Relaxed surfaces of LiAuGe2Cl6 (R-3)

Miller indices refer to the conventional cell with roughly a = 9.7 Å, c = 10.6 Å. A slab's termination, or an adsorbate's site, needn't be the most stable one. Unless it was free, the lattice is the bulk crystal's, which may come from another functional.

A (11-20) slab (3 Au, 18 Cl, 6 Ge and 3 Li atoms), relaxed in r2SCAN:
30
Lattice="6.5476 0 0 -0.8209 8.9271 0 0 0 27.4685" pbc="T T F"
Cl 1.324 1.28 7.108
Cl 3.593 8.013 7.614
Cl -0.266 6.304 8.439
Li 5.706 8.844 8.836
Ge 1.485 2.408 9.002
Ge 4.139 6.39 9.011
Au 2.808 4.402 9.097
Cl 5.866 2.439 9.45
Cl 2.02 0.681 10.283
Cl 4.381 7.65 10.811
Cl 0.952 5.716 11.886
Cl 4.005 3.696 12.401
Cl 0.168 1.976 13.205
Au 3.274 0 13.734
Ge 4.564 2.014 13.73
Li -0.41 4.464 13.734
Ge 1.162 6.913 13.739
Cl 5.559 6.951 14.263
Cl 1.722 5.231 15.067
Cl 4.775 3.211 15.583
Cl 1.345 1.277 16.658
Cl 3.707 8.246 17.185
Cl -0.139 6.488 18.019
Au 2.919 4.525 18.371
Ge 1.587 2.537 18.458
Ge 4.241 6.519 18.466
Li 0.021 0.083 18.632
Cl 5.992 2.623 19.03
Cl 2.134 0.914 19.854
Cl 4.402 7.647 20.36

A (21-31) slab (8 Au, 48 Cl, 16 Ge and 8 Li atoms), relaxed in r2SCAN with the first 22 atoms held:
80
Lattice="13.0951 0 0 -1.2313 14.2158 0 0 0 26.241" pbc="T T F"
Li 6.137 2.602 11.622
Li 12.685 2.602 11.622
Ge 1.161 4.909 12.444
Ge 7.708 4.909 12.444
Cl 4.773 0.801 12.945
Cl 11.321 0.801 12.945
Cl 5.556 4.784 12.949
Cl 12.103 4.784 12.949
Cl 1.708 2.878 13.137
Cl 8.255 2.878 13.137
Au 2.453 6.807 13.121
Au 9.001 6.807 13.121
Cl 3.198 10.735 13.104
Cl 9.746 10.735 13.104
Cl -0.65 8.83 13.292
Cl 5.898 8.83 13.292
Cl 0.132 12.812 13.296
Cl 6.68 12.812 13.296
Ge 3.745 8.704 13.797
Ge 10.293 8.704 13.797
Li 5.316 11.011 14.619
Li 11.864 11.011 14.619
Cl 10.247 8.202 6.62
Cl 12.067 5.211 6.682
Cl 4.801 4.917 6.925
Cl 7.065 10.796 7.113
Cl 4.221 8.258 7.208
Au 1.126 5.88 7.365
Cl 0.56 10.023 7.407
Ge 10.092 6.179 7.724
Ge 3.378 6.285 7.785
Li 11.633 8.927 8.327
Ge 7.225 10.813 9.262
Li 5.15 8.427 9.411
Ge 0.842 10.648 9.517
Cl 11.217 6.95 9.581
Cl 7.575 8.634 9.694
Cl 4.103 6.337 9.918
Cl 5.069 10.8 9.88
Cl 10.578 2.211 10.048
Cl 11.765 10.646 10.043
Cl 4.068 2.325 10.086
Au 2.082 12.601 10.137
Au 8.617 12.517 10.211
Cl 0.207 0.379 10.304
Cl 6.75 0.43 10.3
Cl 0.923 4.367 10.311
Cl 7.494 4.433 10.301
Cl 1.517 8.74 10.343
Ge 11.151 0.221 10.815
Ge 4.591 0.301 10.792
Ge 6.862 13.312 15.449
Ge 0.302 13.393 15.426
Cl 9.937 4.874 15.898
Cl 3.959 9.18 15.94
Cl 10.53 9.246 15.93
Cl 4.703 13.183 15.941
Cl 11.246 13.234 15.937
Au 2.836 1.096 16.03
Au 9.371 1.012 16.104
Cl 12.783 2.967 16.198
Cl 7.385 11.289 16.155
Cl 0.875 11.402 16.193
Cl 7.35 7.276 16.323
Cl 6.385 2.813 16.361
Cl 3.878 4.979 16.547
Ge 10.611 2.965 16.724
Cl 0.236 6.663 16.66
Li 6.304 5.187 16.83
Ge 4.228 2.8 16.979
Li -0.179 4.686 17.914
Ge 8.076 7.328 18.456
Ge 1.362 7.434 18.517
Cl 10.893 3.59 18.834
Au 10.327 7.733 18.876
Cl 7.233 5.355 19.033
Cl 4.388 2.817 19.128
Cl 6.652 8.696 19.316
Cl 1.207 5.411 19.621
Cl -0.613 8.402 19.559
